Relaxed structures: MoSi2 on GaSb(110)

The contact is strained to fit the semiconductor's face, in one or more orientations, and the learned potential PET-MAD chose the terminations. DFT then relaxed each cell, with the semiconductor's middle held.

A periodic cell with two interfaces (Ga34Mo32Sb36Si54), relaxed in r2SCAN:
156
Lattice="0 6.1322 0 -13.0083 0 0 6.16 -1.4668 39.2992" pbc="T T T"
Ga -8.672 0 1.084
Ga -4.336 0 1.084
Ga 0 0 1.084
Sb -10.84 1.533 1.084
Sb -6.504 1.533 1.084
Sb -2.168 1.533 1.084
Ga -10.84 3.066 3.252
Ga -6.504 3.066 3.252
Ga -2.168 3.066 3.252
Sb -8.672 4.599 3.252
Sb -4.336 4.599 3.252
Sb 0 4.599 3.252
Ga -8.672 0 5.42
Ga -4.336 0 5.42
Ga 0 0 5.42
Sb -10.84 1.533 5.42
Sb -6.504 1.533 5.42
Sb -2.168 1.533 5.42
Sb -4.389 4.531 7.531
Ga -10.888 3.06 7.604
Ga -6.602 3.084 7.583
Ga -2.16 3.119 7.562
Sb -8.745 4.616 7.604
Sb -0.013 4.649 7.615
Ga -4.41 0.095 9.511
Sb -6.69 1.502 9.714
Sb -2.24 1.596 9.743
Ga -8.943 -0.193 9.915
Sb -10.965 1.685 9.92
Ga -0.055 -0.148 9.951
Sb -6.36 4.889 11.781
Sb -3.115 4.973 11.761
Si -9.472 5.126 12.221
Si 0.234 5.127 12.245
Si -9.661 2.004 12.312
Si -6.273 1.999 12.286
Si -3.048 1.994 12.283
Si 0.346 2.043 12.344
Mo -7.941 0.492 13.584
Mo -4.655 0.453 13.565
Mo -1.375 0.495 13.552
Mo 1.859 0.474 13.648
Mo -7.973 3.505 13.582
Mo -4.655 3.505 13.555
Mo -1.384 3.551 13.566
Mo 1.856 3.612 13.581
Si -6.269 1.997 14.842
Si -3.06 1.993 14.831
Si -6.295 5.063 14.797
Si -3.028 5.071 14.803
Si -9.543 2.006 14.877
Si 0.211 2.027 14.858
Si -9.513 5.084 14.869
Si 0.204 5.086 14.866
Si -7.907 0.475 16.182
Si -4.664 0.46 16.152
Si -1.415 0.482 16.172
Si 1.84 0.481 16.208
Si -7.907 3.541 16.183
Si -4.663 3.546 16.158
Si -1.42 3.546 16.169
Si 1.841 3.554 16.198
Mo -9.543 2.016 17.49
Mo -6.289 2.007 17.467
Mo -3.035 2.01 17.459
Mo 0.217 2.017 17.488
Mo -9.542 5.078 17.488
Mo -6.291 5.072 17.468
Mo -3.036 5.075 17.462
Mo 0.208 5.079 17.476
Si -7.915 0.479 18.774
Si -4.663 0.478 18.755
Si -1.415 0.48 18.769
Si 1.838 0.479 18.786
Si -7.914 3.543 18.776
Si -4.663 3.542 18.758
Si -1.418 3.545 18.771
Si 1.839 3.548 18.786
Si -9.546 2.015 20.136
Si -6.293 2.01 20.113
Si -3.037 2.01 20.111
Si 0.212 2.016 20.131
Si -9.544 5.077 20.137
Si -6.293 5.076 20.115
Si -3.038 5.077 20.113
Si 0.211 5.077 20.134
Mo -7.92 0.48 21.409
Mo -4.665 0.481 21.391
Mo -1.411 0.48 21.406
Mo 1.836 0.481 21.425
Mo -7.92 3.544 21.409
Mo -4.665 3.539 21.385
Mo -1.412 3.544 21.405
Mo 1.837 3.548 21.431
Si -6.293 2.007 22.704
Si -3.038 2.006 22.702
Si 0.21 2.016 22.736
Si 3.465 2.015 22.738
Si -6.293 5.079 22.7
Si -3.038 5.079 22.698
Si 0.212 5.083 22.733
Si 3.464 5.083 22.735
Si -4.666 0.478 24.005
Si -1.412 0.48 24.05
Si -4.665 3.543 24.008
Si -7.919 0.479 24.054
Si 1.837 0.492 24.114
Si -7.894 3.547 24.057
Si -1.438 3.546 24.053
Si 1.837 3.56 24.094
Mo -6.266 5.1 25.242
Mo -3.061 5.102 25.24
Mo -6.285 1.969 25.291
Mo -3.048 1.967 25.289
Mo 0.178 2.043 25.32
Mo 3.495 2.043 25.322
Mo 0.168 5.073 25.32
Mo 3.505 5.074 25.321
Ga -4.663 3.563 26.658
Ga -7.825 3.599 26.874
Ga -1.512 3.597 26.871
Ga 1.836 3.586 26.886
Sb -4.669 0.497 27.143
Sb 1.838 0.418 27.156
Sb -8.045 0.516 27.192
Sb -1.288 0.515 27.19
Sb 1.826 3.131 29.534
Sb -6.922 3.302 29.484
Sb -2.438 3.305 29.479
Ga -4.68 1.793 29.569
Ga -0.392 1.634 29.658
Ga 4.04 1.631 29.656
Sb -0.331 0.041 31.74
Sb 3.979 0.041 31.741
Sb -4.68 0.127 31.677
Ga -6.844 4.71 31.732
Ga -2.516 4.709 31.73
Ga 1.824 4.652 31.705
Ga -4.68 1.599 33.879
Ga -0.344 1.599 33.879
Ga 3.992 1.599 33.879
Sb -6.848 3.132 33.879
Sb -2.512 3.132 33.879
Sb 1.824 3.132 33.879
Sb -4.68 0.066 36.047
Sb -0.344 0.066 36.047
Sb 3.992 0.066 36.047
Ga -6.848 4.665 36.047
Ga -2.512 4.665 36.047
Ga 1.824 4.665 36.047
Ga -4.68 1.599 38.215
Ga -0.344 1.599 38.215
Ga 3.992 1.599 38.215
Sb -6.848 3.132 38.215
Sb -2.512 3.132 38.215
Sb 1.824 3.132 38.215

A periodic cell with two interfaces (Ga52Mo40Sb52Si78), relaxed in r2SCAN:
222
Lattice="8.6722 0 0 0 12.2643 0 0.9331 -2.3357 43.004" pbc="T T T"
Ga 4.336 0 1.084
Ga 8.672 0 1.084
Sb 2.168 1.533 1.084
Sb 6.504 1.533 1.084
Ga 4.336 6.132 1.084
Ga 8.672 6.132 1.084
Sb 2.168 7.665 1.084
Sb 6.504 7.665 1.084
Ga 2.168 3.066 3.252
Ga 6.504 3.066 3.252
Sb 4.336 4.599 3.252
Sb 8.672 4.599 3.252
Ga 2.168 9.198 3.252
Ga 6.504 9.198 3.252
Sb 4.336 10.731 3.252
Sb 8.672 10.731 3.252
Ga 4.336 0 5.42
Ga 8.672 0 5.42
Sb 2.168 1.533 5.42
Sb 6.504 1.533 5.42
Ga 4.336 6.132 5.42
Ga 8.672 6.132 5.42
Sb 2.168 7.665 5.42
Sb 6.504 7.665 5.42
Ga 2.159 9.233 7.539
Ga 6.495 9.233 7.539
Ga 2.196 3.075 7.599
Ga 6.532 3.075 7.599
Sb 4.352 4.632 7.611
Sb 8.688 4.632 7.611
Sb 4.336 10.709 7.591
Sb 8.672 10.709 7.591
Sb 2.174 1.326 9.613
Sb 6.51 1.326 9.613
Ga 4.324 6.341 9.665
Ga 8.661 6.341 9.665
Sb 2.138 7.875 9.794
Sb 6.474 7.875 9.794
Ga 4.347 -0.207 9.903
Ga 8.683 -0.207 9.903
Sb 4.04 4.682 11.678
Sb 8.376 4.682 11.678
Ga 3.137 2.28 11.816
Ga 7.473 2.28 11.816
Ga 1.463 8.944 12.152
Ga 5.799 8.944 12.152
Sb 4.454 11.447 12.609
Sb 8.79 11.447 12.609
Si 1.312 2.365 13.548
Si 5.648 2.365 13.548
Si 2.411 5.422 13.453
Si 6.747 5.422 13.453
Si 3.572 8.374 13.467
Si 7.909 8.374 13.467
Mo 3.538 1.398 14.313
Mo 7.873 1.398 14.313
Mo 2.45 10.525 14.275
Mo 6.786 10.525 14.275
Mo 0.342 4.472 14.427
Mo 4.678 4.472 14.427
Mo 1.413 7.502 14.389
Mo 5.749 7.502 14.389
Si 1.397 0.452 15.263
Si 5.733 0.452 15.263
Si 2.518 3.587 15.316
Si 6.854 3.587 15.316
Si 3.59 6.614 15.329
Si 7.926 6.614 15.329
Si 4.647 9.73 15.28
Si 8.983 9.73 15.28
Si 3.566 -0.396 16.2
Si 7.902 -0.396 16.2
Si 2.49 8.836 16.244
Si 6.826 8.836 16.244
Si 4.665 2.679 16.264
Si 9.001 2.679 16.264
Si 1.418 5.759 16.312
Si 5.754 5.759 16.312
Mo 2.498 1.782 17.278
Mo 6.834 1.782 17.278
Mo 3.591 4.865 17.319
Mo 7.927 4.865 17.319
Mo 4.67 7.946 17.3
Mo 9.006 7.946 17.3
Mo 1.409 11 17.27
Mo 5.745 11 17.27
Si 4.671 0.898 18.25
Si 9.007 0.898 18.25
Si 1.43 3.971 18.28
Si 5.766 3.971 18.28
Si 2.514 7.055 18.28
Si 6.85 7.055 18.28
Si 3.587 10.118 18.258
Si 7.923 10.118 18.258
Si 2.497 0.05 19.232
Si 6.833 0.05 19.232
Si 3.585 3.107 19.24
Si 7.921 3.107 19.24
Si 1.415 9.257 19.241
Si 5.751 9.257 19.241
Si 4.671 6.191 19.254
Si 9.007 6.191 19.254
Mo 4.672 -0.837 20.242
Mo 9.008 -0.836 20.242
Mo 1.423 2.226 20.245
Mo 5.759 2.226 20.245
Mo 2.508 5.298 20.256
Mo 6.844 5.298 20.256
Mo 3.589 8.369 20.256
Mo 7.925 8.369 20.256
Si 3.598 1.34 21.239
Si 7.934 1.34 21.239
Si 4.679 4.404 21.246
Si 9.015 4.404 21.246
Si 1.427 7.482 21.255
Si 5.763 7.482 21.255
Si 2.51 10.546 21.251
Si 6.846 10.545 21.251
Si 1.424 0.487 22.215
Si 5.76 0.487 22.215
Si 2.504 3.548 22.217
Si 6.84 3.548 22.217
Si 3.585 6.614 22.218
Si 7.921 6.614 22.218
Si 4.668 9.682 22.224
Si 9.004 9.682 22.224
Mo 3.605 -0.403 23.197
Mo 7.941 -0.403 23.197
Mo 4.684 2.659 23.203
Mo 9.02 2.659 23.203
Mo 1.425 5.727 23.204
Mo 5.761 5.727 23.204
Mo 2.507 8.795 23.225
Mo 6.843 8.795 23.225
Si 1.445 -1.28 24.224
Si 5.781 -1.28 24.224
Si 2.536 1.771 24.227
Si 6.872 1.771 24.227
Si 3.602 4.843 24.241
Si 7.938 4.843 24.241
Si 4.68 7.899 24.244
Si 9.016 7.899 24.244
Si 4.716 0.908 25.207
Si 9.052 0.908 25.207
Si 1.431 3.939 25.18
Si 5.767 3.939 25.18
Si 2.479 6.975 25.18
Si 6.815 6.975 25.18
Si 3.611 10.161 25.18
Si 7.948 10.161 25.18
Mo 2.567 0.015 26.124
Mo 6.903 0.015 26.124
Mo 3.628 3.101 26.129
Mo 7.964 3.101 26.129
Mo 4.668 6.131 26.155
Mo 9.005 6.131 26.155
Mo 1.45 9.211 26.159
Mo 5.786 9.211 26.159
Si 3.652 8.327 26.885
Si 7.988 8.327 26.885
Si 1.575 2.148 27.048
Si 5.911 2.148 27.048
Si 2.537 5.166 27.049
Si 6.873 5.166 27.049
Si 4.803 -0.902 27.061
Si 9.139 -0.902 27.061
Ga 3.118 0.196 28.702
Ga 7.454 0.196 28.702
Sb 4.304 2.568 28.927
Sb 8.641 2.568 28.927
Ga 3.471 6.616 28.898
Ga 7.807 6.616 28.898
Sb 1.292 8.325 28.926
Sb 5.628 8.325 28.926
Sb 3.118 -0.889 31.092
Sb 7.454 -0.889 31.092
Ga 0.942 3.841 31.058
Ga 5.278 3.841 31.058
Ga 0.975 9.878 31.097
Ga 5.311 9.879 31.097
Sb 3.129 5.356 31.177
Sb 7.465 5.356 31.177
Ga 3.139 0.726 33.208
Ga 7.475 0.726 33.208
Sb 0.971 2.252 33.194
Sb 5.308 2.252 33.194
Ga 3.059 6.896 33.322
Ga 7.395 6.895 33.322
Sb 0.897 8.396 33.285
Sb 5.233 8.396 33.285
Sb 3.101 -0.783 35.401
Sb 7.437 -0.783 35.401
Ga 0.942 3.77 35.392
Ga 5.278 3.77 35.392
Sb 3.105 5.304 35.431
Sb 7.441 5.304 35.431
Ga 0.928 9.953 35.428
Ga 5.264 9.953 35.428
Ga 3.101 0.73 37.584
Ga 7.437 0.73 37.584
Sb 0.933 2.263 37.584
Sb 5.269 2.263 37.584
Ga 3.101 6.862 37.584
Ga 7.437 6.862 37.584
Sb 0.933 8.396 37.584
Sb 5.269 8.396 37.584
Sb 3.101 -0.803 39.752
Sb 7.437 -0.803 39.752
Ga 0.933 3.796 39.752
Ga 5.269 3.796 39.752
Sb 3.101 5.329 39.752
Sb 7.437 5.329 39.752
Ga 0.933 9.929 39.752
Ga 5.269 9.929 39.752
Ga 3.101 0.73 41.92
Ga 7.437 0.73 41.92
Sb 0.933 2.263 41.92
Sb 5.269 2.263 41.92
Ga 3.101 6.862 41.92
Ga 7.437 6.862 41.92
Sb 0.933 8.396 41.92
Sb 5.269 8.396 41.92

A periodic cell with two interfaces (Ga37Mo24Sb36Si45), relaxed in r2SCAN:
142
Lattice="0 6.1322 0 -13.0083 0 0 3.5722 2.33 37.6845" pbc="T T T"
Sb -10.84 1.533 1.084
Sb -6.504 1.533 1.084
Sb -2.168 1.533 1.084
Ga -8.672 6.132 1.084
Ga -4.336 6.132 1.084
Ga 0 6.132 1.084
Ga -10.84 3.066 3.252
Ga -6.504 3.066 3.252
Ga -2.168 3.066 3.252
Sb -8.672 4.599 3.252
Sb -4.336 4.599 3.252
Sb 0 4.599 3.252
Sb -10.84 1.533 5.42
Sb -6.504 1.533 5.42
Sb -2.168 1.533 5.42
Ga -8.672 6.132 5.42
Ga -4.336 6.132 5.42
Ga 0 6.132 5.42
Ga -10.775 3.09 7.534
Ga -2.126 3.013 7.65
Ga -6.496 3.077 7.578
Sb -4.308 4.533 7.572
Sb -8.639 4.618 7.571
Sb 0.062 4.575 7.588
Ga -8.787 6.242 9.64
Sb -2.177 1.3 9.729
Ga -4.515 5.993 9.749
Ga 0.216 6.218 9.665
Sb -6.521 1.557 9.751
Sb -10.742 1.844 9.833
Ga -1.556 1.975 12.19
Sb -5.404 5.006 12.181
Sb 0.551 5.345 12.238
Sb -9.112 5.469 12.248
Ga -6.178 2.163 12.347
Ga -9.463 2.401 12.398
Ga -3.732 2.998 12.933
Si -2.111 6.022 13.339
Si 1.166 2.938 13.369
Mo -7.688 3.809 13.938
Mo -1.154 3.811 14.01
Mo -10.923 6.864 14.01
Mo -4.418 6.864 14.03
Si -0.317 1.486 14.633
Si -6.802 1.573 14.711
Si -10.01 4.611 14.775
Si -3.607 4.673 14.781
Si -9.238 2.224 15.164
Si -6.111 5.337 15.181
Si -2.783 2.264 15.266
Si 0.484 5.345 15.262
Mo 1.308 3.05 15.917
Mo -1.933 6.114 15.931
Mo -5.214 3.057 15.957
Mo -8.453 6.117 15.996
Si -7.644 3.793 16.536
Si -1.126 3.791 16.562
Si -10.867 6.86 16.563
Si -4.416 6.86 16.556
Si -0.316 1.496 17.249
Si -6.833 1.506 17.279
Si -10.071 4.559 17.282
Si -3.584 4.567 17.285
Mo -9.263 2.262 17.91
Mo -2.747 2.255 17.896
Mo -6.004 5.323 17.907
Mo 0.499 5.321 17.91
Si -5.184 3.013 18.529
Si -8.426 6.079 18.543
Si -1.918 6.087 18.548
Si 1.34 3.023 18.555
Si -7.63 3.79 19.249
Si -1.131 3.767 19.199
Si -10.883 6.836 19.215
Si -4.395 6.837 19.201
Mo -0.296 1.466 19.846
Mo -3.548 4.535 19.846
Mo -6.808 1.47 19.874
Mo -10.068 4.537 19.883
Si -9.228 2.223 20.495
Si -2.736 2.235 20.51
Si -5.984 5.307 20.527
Si 0.531 5.292 20.517
Si -5.193 3.003 21.195
Si 1.338 2.996 21.203
Si -8.41 6.063 21.245
Si -1.931 6.058 21.163
Mo -1.106 3.73 21.826
Mo -7.603 3.757 21.8
Mo -4.377 6.823 21.809
Mo -10.846 6.8 21.873
Si -0.291 1.433 22.476
Si -3.549 4.512 22.469
Si -6.778 1.49 22.582
Si -9.983 4.487 22.559
Si -9.228 2.188 23.066
Si -6.005 5.252 23.131
Si -2.725 2.214 23.159
Si 0.495 5.26 23.173
Mo 1.329 2.951 23.725
Mo -1.908 6.032 23.654
Mo -5.112 2.991 23.759
Mo -8.437 6.057 23.839
Si -4.175 6.825 24.332
Si -0.996 3.794 24.391
Si 2.095 6.839 24.391
Ga -0.474 7.548 25.222
Ga -6.426 7.274 25.265
Sb -3.366 4.322 25.496
Sb -7.242 4.031 25.55
Sb 2.42 4.562 25.604
Ga -8.975 1.89 25.704
Sb -0.75 6.923 27.819
Sb -5.224 6.999 27.835
Ga -3.013 5.477 27.921
Ga -7.213 5.282 27.991
Ga 1.492 5.494 28.007
Sb -9.342 6.961 28.099
Ga -0.778 2.307 30.043
Ga -5.115 2.307 30.077
Sb -2.951 3.867 30.055
Sb 1.395 3.85 30.083
Ga -9.423 2.395 30.186
Sb -7.252 3.837 30.166
Ga -7.268 5.396 32.264
Ga -2.932 5.396 32.264
Ga 1.404 5.396 32.264
Sb -9.436 6.929 32.264
Sb -5.1 6.929 32.264
Sb -0.764 6.929 32.264
Ga -9.436 2.33 34.432
Ga -5.1 2.33 34.432
Ga -0.764 2.33 34.432
Sb -7.268 3.863 34.432
Sb -2.932 3.863 34.432
Sb 1.404 3.863 34.432
Ga -7.268 5.396 36.6
Ga -2.932 5.396 36.6
Ga 1.404 5.396 36.6
Sb -9.436 6.929 36.6
Sb -5.1 6.929 36.6
Sb -0.764 6.929 36.6

A periodic cell with two interfaces (Ga26Mo20Sb26Si36), relaxed in r2SCAN:
108
Lattice="0 6.1322 0 -8.6722 0 0 0.3481 -0.0066 42.3479" pbc="T T T"
Ga -4.336 0 1.084
Ga 0 0 1.084
Sb -6.504 1.533 1.084
Sb -2.168 1.533 1.084
Ga -6.504 3.066 3.252
Ga -2.168 3.066 3.252
Sb -4.336 4.599 3.252
Sb 0 4.599 3.252
Ga -4.336 0 5.42
Ga 0 0 5.42
Sb -6.504 1.533 5.42
Sb -2.168 1.533 5.42
Ga -6.481 3.145 7.534
Ga -2.169 3.055 7.543
Sb -4.284 4.599 7.58
Sb -0.027 4.605 7.663
Sb -6.399 1.41 9.535
Sb -2.214 1.582 9.718
Ga -0.008 0.095 9.817
Ga -4.292 5.947 9.874
Ga -6.524 1.98 12.022
Ga -2.249 2.918 12.002
Sb -4.392 4.717 12.391
Sb 0.074 0.012 12.571
Si -8.519 3.045 13.208
Si -4.145 1.63 13.287
Mo -5.975 0.11 14.109
Mo -1.622 4.613 14.1
Mo -1.674 1.561 14.209
Mo -5.986 3.17 14.211
Si -3.49 0.02 15.076
Si -7.823 1.582 15.102
Si -3.496 3.161 15.105
Si -7.837 4.672 15.079
Si -1.038 0.035 16.102
Si -5.38 1.601 16.094
Si -1.048 3.116 16.088
Si -5.377 4.701 16.095
Mo -7.232 0.054 17.107
Mo -2.896 1.591 17.11
Mo -7.23 3.127 17.107
Mo -2.891 4.664 17.108
Si -4.738 0.062 18.099
Si -0.404 1.591 18.093
Si -4.739 3.127 18.093
Si -0.404 4.652 18.099
Si -2.303 0.063 19.094
Si -6.639 1.593 19.086
Si -2.303 3.122 19.089
Si -6.64 4.656 19.092
Mo -8.488 0.058 20.091
Mo -4.152 1.593 20.091
Mo -8.488 3.122 20.091
Mo -4.152 4.659 20.091
Si -6.002 0.062 21.088
Si -1.666 1.592 21.095
Si -6.002 3.121 21.093
Si -1.664 4.655 21.09
Si -3.567 0.061 22.084
Si -7.901 1.59 22.089
Si -3.566 3.126 22.089
Si -7.901 4.651 22.084
Mo -1.073 0.052 23.077
Mo -5.409 1.589 23.074
Mo -1.075 3.124 23.076
Mo -5.413 4.662 23.074
Si -7.268 0.033 24.081
Si -2.926 1.597 24.09
Si -7.257 3.113 24.094
Si -2.929 4.697 24.088
Si -4.815 0.017 25.108
Si -0.484 1.58 25.082
Si -4.809 3.157 25.079
Si -0.469 4.668 25.104
Mo -6.633 1.556 25.976
Mo -2.322 3.166 25.975
Mo -2.33 0.107 26.074
Mo -6.683 4.609 26.085
Si -4.162 1.627 26.897
Si 0.214 3.04 26.978
Sb -8.38 0.007 27.611
Sb -3.921 4.713 27.79
Ga -1.78 1.956 28.157
Ga -6.058 2.906 28.188
Ga -4.025 5.925 30.313
Ga -8.303 0.086 30.359
Sb -6.095 1.567 30.472
Sb -1.919 1.391 30.65
Sb -8.287 4.559 32.485
Ga -1.85 3.131 32.644
Sb -4.045 4.587 32.614
Ga -6.142 3.01 32.672
Ga -8.333 6.075 34.707
Ga -3.981 0.01 34.765
Sb -6.176 1.486 34.802
Sb -1.804 1.528 34.761
Ga -6.156 3.06 36.928
Ga -1.82 3.06 36.928
Sb -8.324 4.593 36.928
Sb -3.988 4.593 36.928
Ga -8.324 -0.007 39.096
Ga -3.988 -0.007 39.096
Sb -6.156 1.526 39.096
Sb -1.82 1.526 39.096
Ga -6.156 3.06 41.264
Ga -1.82 3.06 41.264
Sb -8.324 4.593 41.264
Sb -3.988 4.593 41.264
